Relaxed structures from a DFT study of interstitial H in amorphous In-Ga-Zn oxide (In:Ga:Zn = 2:2:1)

They can include metastable forms and reference structures, such as a clean host or a free molecule. Learned potentials proposed many of the starting structures, and made any amorphous part.

A periodic cell (Ga28HIn28O98Zn14, charge -1), relaxed in r2SCAN:
169
Lattice="12.8972 0 0 0 12.8972 0 0 0 12.8972" pbc="T T T"
O 9.577 2.295 0.142
H 6.799 1.851 0.299
O 10.111 4.896 0.272
Ga 8.269 3.681 0.396
O 9.225 7.867 0.444
O 7.17 10.196 0.486
O 1.742 0.98 0.734
Ga 11.294 3.454 0.732
Zn 0.509 12.474 0.651
O 11.922 10.759 0.818
Ga 10.643 6.665 0.893
Ga 10.195 11.444 1.042
O 12.804 4.683 1.082
O 4.71 12.269 1.127
Ga 4.219 4.412 1.153
O 12.168 7.62 1.329
O 7.111 0.749 1.45
O 1.959 8.729 1.434
Ga 8.244 9.005 1.469
In 3.149 10.765 1.502
Zn 6.736 11.771 1.536
O 4.076 2.688 1.648
O 5.843 5.332 1.635
O 2.789 5.499 1.619
Zn 0.092 9.438 1.766
O 4.586 9.291 1.894
O 10.342 0.068 2.053
In 8.9 1.601 2.237
O 8.216 3.634 2.232
O 9.416 10.246 2.176
O 1.318 11.286 2.211
Zn 2.38 1.867 2.276
Ga 1.203 4.829 2.347
In 5.329 1.152 2.514
O 10.949 2.982 2.521
O 10.566 6.192 2.781
In 2.864 7.414 2.808
O 7.223 8.444 2.87
O 1.332 3.217 3.129
O 12.836 0.547 3.248
Zn 9.675 4.549 3.231
Ga 12.063 7.204 3.244
Ga 5.82 9.596 3.254
Ga 6.033 5.705 3.393
O 0.911 6.311 3.426
O 6.412 11.333 3.42
O 12.153 9.132 3.486
Ga 11.116 0.054 3.742
Ga 1.349 12.385 3.732
O 3.014 0.301 3.772
O 4.469 6.633 3.831
Zn 10.295 9.826 3.849
O 8.212 0.895 4.072
In 12.486 2.602 4.111
O 2.398 8.749 4.343
O 7.422 6.177 4.435
O 5.569 4.266 4.511
O 10.534 11.532 4.702
Ga 5.694 2.423 4.809
O 9.694 8.332 4.854
Zn 7.651 12.101 4.868
O 10.922 1.408 4.998
O 5.622 9.016 5.016
O 9.147 4.085 5.121
In 7.671 8.17 5.088
O 11.973 4.432 5.225
In 0.472 9.362 5.16
O 0.937 11.408 5.21
O 12.471 7.361 5.334
O 2.431 4.527 5.511
In 0.719 5.63 5.593
In 8.991 1.979 5.662
In 4.08 5.667 5.683
In 3.986 12.853 5.688
O 0.645 2.142 5.861
Ga 3.417 9.028 5.858
O 4.267 2.095 5.998
O 7.817 10.293 6.045
In 7.26 4.854 6.094
O 4.009 10.749 6.058
O 6.043 12.4 6.238
O 6.933 2.602 6.292
Zn 2.381 2.655 6.282
Ga 10.52 4.491 6.324
Ga 5.889 10.463 6.295
In 10.849 7.972 6.506
O 8.813 0.173 6.724
O 11.819 9.926 6.714
In 10.603 11.935 6.744
O 3.907 7.502 6.765
O 1.734 9.297 6.921
O 7.435 7.123 7.022
O 2.56 0.184 7.202
Zn 12.232 1.96 7.216
O 5.401 5.083 7.169
O 10.403 6.05 7.248
In 1.137 11.595 7.271
O 10.294 2.912 7.36
O 1.32 6.099 7.58
O 12.267 0.011 7.671
Zn 5.615 7.493 7.732
In 5.045 3.162 7.878
O 6.001 9.527 7.95
In 7.17 0.398 7.955
O 8.215 4.722 7.991
Ga 1.507 7.869 8.095
Ga 8.809 6.551 8.209
O 9.633 8.371 8.21
In 8.216 9.975 8.231
O 2.934 2.998 8.277
O 9.98 11.134 8.565
O 5.363 1.195 8.696
O 12.846 2.866 8.849
Ga 9.055 3.294 8.765
O 12.663 8.009 8.819
In 1.483 4.41 8.869
In 11.54 9.799 8.866
In 3.332 0.699 9.099
O 0.491 11.01 9.22
O 7.144 11.583 9.199
O 8.021 1.914 9.344
Zn 5.314 10.743 9.337
O 3.575 11.472 9.383
O 2.578 8.45 9.483
O 5.482 7.359 9.697
In 12.661 0.233 9.831
O 3.106 5.616 9.901
O 5.37 3.58 9.967
O 8.443 6.596 10.075
O 10.947 1.405 10.18
O 10.012 4.057 10.201
O 1.671 0.825 10.27
Ga 11.726 3.228 10.293
O 12.862 5.018 10.274
Ga 3.741 7.301 10.335
In 2.177 10.39 10.425
O 8.043 9.257 10.509
Ga 7.026 7.696 10.599
In 6.213 1.833 10.734
In 12.563 7.145 10.675
Ga 3.976 4.301 10.843
O 11.153 9.429 10.897
O 4.304 0.879 11.308
Ga 9.455 5.461 11.304
O 5.46 10.741 11.437
In 7.595 11.155 11.403
O 7.434 0.321 11.485
In 9.429 0.887 11.453
Zn 9.611 8.461 11.487
O 2.549 3.447 11.649
O 10.752 6.785 11.583
O 0.816 9.295 11.681
O 12.654 12.204 11.721
Zn 2.377 1.51 11.941
Ga 12.234 10.454 11.913
O 1.202 6.629 11.979
O 3.696 8.184 11.984
O 12.263 3.011 12.073
Ga 4.402 12.147 12.128
In 0.89 4.563 12.16
O 7.791 5.068 12.161
O 9.559 11.76 12.247
O 2.824 11.172 12.332
O 4.679 5.088 12.352
O 6.481 7.61 12.365
Ga 1.96 8.123 12.617
O 6.731 2.701 12.673
Ga 6.283 5.874 12.81
Zn 5.328 9.173 12.808

A periodic cell (Ga28HIn28O98Zn14, charge -1), relaxed in HSE06:
169
Lattice="12.8972 0 0 0 12.8972 0 0 0 12.8972" pbc="T T T"
O 9.607 2.293 0.157
H 6.848 1.836 0.259
O 10.132 4.907 0.263
Ga 8.294 3.673 0.384
O 9.233 7.875 0.441
O 7.208 10.21 0.48
Zn 0.533 12.476 0.65
O 1.757 0.985 0.729
Ga 11.31 3.468 0.742
O 11.945 10.762 0.82
Ga 10.623 6.668 0.911
O 12.832 4.664 1.081
Ga 10.221 11.433 1.068
O 4.715 12.295 1.123
Ga 4.218 4.418 1.161
O 12.151 7.612 1.338
O 7.13 0.752 1.424
O 1.97 8.707 1.444
Ga 8.261 9.015 1.469
In 3.166 10.786 1.5
Zn 6.724 11.773 1.535
O 4.084 2.692 1.64
O 5.84 5.338 1.639
O 2.785 5.486 1.645
Zn 0.098 9.427 1.773
O 4.613 9.347 1.873
O 10.346 0.062 2.068
In 8.907 1.592 2.23
O 8.237 3.614 2.213
O 9.446 10.231 2.186
O 1.345 11.286 2.215
Zn 2.397 1.848 2.29
Ga 1.204 4.805 2.363
In 5.37 1.194 2.48
O 10.975 2.99 2.526
O 10.555 6.193 2.789
In 2.805 7.387 2.837
O 7.233 8.433 2.85
O 1.33 3.196 3.138
Zn 9.691 4.526 3.231
Ga 12.053 7.199 3.244
Ga 5.842 9.59 3.242
O 12.83 0.533 3.276
Ga 5.998 5.721 3.395
O 0.886 6.29 3.432
O 6.436 11.32 3.409
O 12.159 9.12 3.495
Ga 1.339 12.367 3.747
Ga 11.104 0.066 3.761
O 2.992 0.29 3.8
O 4.441 6.653 3.827
Zn 10.306 9.835 3.874
O 8.259 0.878 4.059
In 12.495 2.592 4.13
O 2.363 8.714 4.371
O 5.508 4.276 4.482
O 7.381 6.168 4.45
O 10.568 11.538 4.732
Ga 5.659 2.442 4.795
O 9.678 8.343 4.867
Zn 7.632 12.11 4.858
O 10.915 1.427 5.001
O 5.67 9.012 4.999
O 9.15 4.09 5.119
In 7.667 8.155 5.083
In 0.453 9.348 5.179
O 0.935 11.381 5.22
O 11.983 4.414 5.263
O 12.448 7.357 5.34
O 2.414 4.577 5.505
In 8.981 1.987 5.649
In 0.694 5.643 5.612
In 4.081 5.674 5.678
In 3.97 12.842 5.692
O 0.65 2.122 5.869
Ga 3.378 9.026 5.878
O 4.253 2.081 5.99
O 4.022 10.728 6.01
In 7.244 4.837 6.087
O 7.822 10.312 6.055
O 6.933 2.619 6.221
O 6.026 12.398 6.228
Zn 2.375 2.701 6.255
Ga 10.508 4.497 6.33
Ga 5.894 10.457 6.274
In 10.827 7.978 6.507
O 8.807 0.201 6.731
O 3.924 7.503 6.746
O 11.818 9.904 6.73
In 10.581 11.956 6.759
O 1.721 9.287 6.936
O 7.422 7.13 7.015
O 5.388 5.037 7.143
O 2.575 0.12 7.227
Zn 12.232 1.97 7.225
O 10.393 6.062 7.241
In 1.095 11.606 7.267
O 10.283 2.921 7.36
O 1.294 6.107 7.596
O 12.251 0.011 7.687
Zn 5.617 7.534 7.728
In 7.154 0.387 7.942
In 5 3.152 7.883
O 6.004 9.545 7.937
O 8.219 4.734 7.96
Ga 1.482 7.872 8.117
O 2.902 3.035 8.245
Ga 8.792 6.56 8.194
O 9.611 8.375 8.201
In 8.214 9.983 8.212
O 9.979 11.121 8.548
O 5.337 1.187 8.669
Ga 9.034 3.303 8.746
O 12.831 2.88 8.858
In 1.472 4.418 8.87
O 12.656 8.02 8.858
In 11.54 9.804 8.872
In 3.343 0.646 9.107
O 0.495 11.017 9.22
O 7.153 11.583 9.187
O 7.944 1.954 9.255
Zn 5.335 10.733 9.352
O 3.593 11.451 9.434
O 2.57 8.448 9.489
O 5.476 7.388 9.693
In 12.679 0.239 9.841
O 3.102 5.619 9.922
O 5.331 3.548 9.965
O 8.415 6.583 10.059
O 10.955 1.387 10.205
O 9.993 4.046 10.196
O 1.684 0.84 10.257
Ga 11.709 3.22 10.297
O 12.87 5.016 10.277
Ga 3.741 7.304 10.333
In 2.175 10.379 10.43
O 8.04 9.261 10.514
Ga 7.024 7.701 10.595
In 6.236 1.827 10.705
In 12.552 7.111 10.674
Ga 3.971 4.303 10.856
O 11.148 9.472 10.898
O 4.333 0.867 11.296
Ga 9.446 5.468 11.286
O 7.503 0.329 11.419
In 7.614 11.162 11.401
In 9.492 0.857 11.519
O 10.732 6.795 11.542
Zn 9.621 8.478 11.482
O 5.491 10.752 11.453
O 2.545 3.461 11.668
O 0.83 9.316 11.7
O 12.662 12.211 11.721
Zn 2.398 1.519 11.936
Ga 12.247 10.463 11.916
O 1.171 6.637 11.995
O 3.688 8.175 11.981
O 12.255 3.03 12.069
Ga 4.413 12.144 12.125
In 0.887 4.565 12.156
O 7.807 5.076 12.182
O 2.847 11.163 12.336
O 9.572 11.757 12.283
O 4.695 5.072 12.36
O 6.473 7.6 12.354
O 6.782 2.68 12.633
Ga 1.96 8.121 12.621
Ga 6.29 5.871 12.819
Zn 5.339 9.173 12.81

A periodic cell (Ga28In28O98Zn14), relaxed in r2SCAN:
168
Lattice="12.8972 0 0 0 12.8972 0 0 0 12.8972" pbc="T T T"
O 9.495 2.344 0.099
O 10.258 4.996 0.207
Ga 8.063 3.551 0.333
O 9.28 7.902 0.414
Zn 0.929 12.447 0.352
O 7.153 10.187 0.518
O 1.963 1.065 0.71
In 5.404 1.328 0.736
Ga 11.289 3.496 0.701
O 11.805 10.705 0.803
Ga 10.689 6.712 0.878
O 4.772 12.096 0.855
Ga 10.13 11.477 1.046
Ga 4.281 4.481 1.14
O 12.886 4.63 1.089
O 12.255 7.597 1.281
O 1.984 8.72 1.415
In 3.214 10.724 1.45
Ga 8.261 8.997 1.459
O 7.146 0.625 1.567
O 5.906 5.356 1.607
O 2.824 5.505 1.605
O 4.184 2.752 1.668
Zn 0.096 9.468 1.715
Zn 6.649 11.704 1.687
O 4.593 9.215 1.951
O 1.338 11.297 2.042
O 10.119 0.09 2.124
O 8.19 3.685 2.182
O 9.385 10.264 2.193
In 8.768 1.667 2.304
Zn 2.575 1.801 2.382
Ga 1.273 4.776 2.36
O 10.932 3.034 2.484
In 2.98 7.397 2.747
O 10.591 6.226 2.769
O 7.271 8.427 2.884
O 1.402 3.154 3.127
O 12.784 0.539 3.2
Zn 9.685 4.579 3.189
Ga 12.137 7.173 3.187
Ga 5.84 9.511 3.308
Ga 6.162 5.589 3.385
O 0.946 6.264 3.424
O 12.187 9.097 3.443
O 6.39 11.261 3.554
Ga 1.297 12.352 3.59
Ga 11.1 0.025 3.681
O 2.955 0.244 3.684
O 4.545 6.476 3.792
Zn 10.329 9.793 3.805
In 12.481 2.584 4.032
O 7.551 1.36 4.252
O 2.467 8.651 4.316
O 7.485 6.202 4.442
O 5.88 4.1 4.487
O 10.527 11.521 4.66
O 10.764 1.451 4.806
O 9.749 8.358 4.895
Zn 7.509 12.187 4.941
Ga 6.078 2.344 4.955
O 9.156 4.101 5.131
In 7.731 8.183 5.111
O 5.63 8.912 5.06
In 0.537 9.292 5.087
O 0.958 11.341 5.061
O 12.018 4.377 5.243
O 12.516 7.344 5.336
O 2.491 4.524 5.431
In 3.948 12.751 5.539
In 0.752 5.605 5.569
O 4.404 1.938 5.668
In 9.008 2.034 5.744
In 4.092 5.709 5.676
O 0.695 2.071 5.763
Ga 3.45 8.984 5.838
Zn 2.477 2.645 6.024
O 4.036 10.699 5.996
In 7.33 4.949 6.135
O 7.804 10.249 6.099
Ga 10.556 4.507 6.318
Ga 5.894 10.419 6.303
O 5.987 12.38 6.289
O 8.723 0.114 6.535
In 10.924 7.982 6.521
O 6.966 2.58 6.65
O 11.899 9.984 6.702
In 10.564 11.909 6.689
O 3.898 7.485 6.808
O 1.759 9.275 6.862
O 2.561 0.023 7.117
O 5.427 5.095 7.104
O 7.473 7.129 7.057
In 0.987 11.567 7.119
Zn 12.346 1.984 7.183
O 10.443 6.059 7.248
O 10.324 2.907 7.352
O 12.226 0.038 7.598
O 1.356 6.061 7.559
Zn 5.635 7.488 7.749
In 7.147 0.417 7.937
In 5.125 3.184 7.855
O 8.263 4.751 8.021
Ga 1.555 7.849 8.044
O 5.958 9.523 7.971
O 2.992 2.941 8.065
Ga 8.869 6.58 8.246
O 9.688 8.395 8.213
In 8.222 9.985 8.262
O 9.973 11.167 8.51
O 5.322 1.208 8.745
O 0.026 2.807 8.848
Ga 9.088 3.311 8.776
O 12.709 8.035 8.773
In 11.541 9.821 8.846
In 3.258 0.767 8.903
In 1.569 4.365 8.858
O 0.512 11.066 9.137
O 7.146 11.621 9.187
Zn 5.331 10.719 9.337
O 8.092 1.89 9.358
O 2.612 8.513 9.429
O 5.503 7.354 9.708
In 12.7 0.254 9.795
O 3.17 5.669 9.795
O 3.694 11.669 9.782
O 5.409 3.648 9.903
O 8.468 6.613 10.097
O 1.738 0.857 10.245
O 10.983 1.391 10.186
O 10.066 4.066 10.186
O 0.014 4.974 10.232
Ga 11.767 3.215 10.278
Ga 3.754 7.358 10.324
In 2.084 10.385 10.378
O 8.045 9.294 10.482
In 12.629 7.098 10.601
Ga 7.05 7.722 10.593
In 6.268 1.901 10.671
Ga 4.051 4.411 10.8
O 11.062 9.594 10.837
Ga 9.532 5.469 11.327
In 9.404 0.912 11.43
O 2.565 3.505 11.438
Zn 9.636 8.48 11.433
O 5.491 10.592 11.373
O 7.384 0.354 11.514
O 10.796 6.861 11.458
In 7.578 11.175 11.451
O 4.462 0.95 11.648
O 0.735 9.229 11.632
O 12.779 12.149 11.661
Ga 4.284 11.98 11.784
Zn 2.462 1.611 11.88
O 1.286 6.595 11.901
Ga 12.183 10.453 11.933
O 3.68 8.231 11.973
O 12.279 3.002 12.064
In 0.912 4.548 12.15
O 7.865 5.05 12.167
O 9.536 11.81 12.242
O 4.681 5.193 12.331
O 2.67 11.17 12.306
O 6.535 7.611 12.364
O 6.469 2.83 12.609
Ga 1.932 8.116 12.6
Ga 6.352 5.87 12.774
Zn 5.372 9.138 12.821
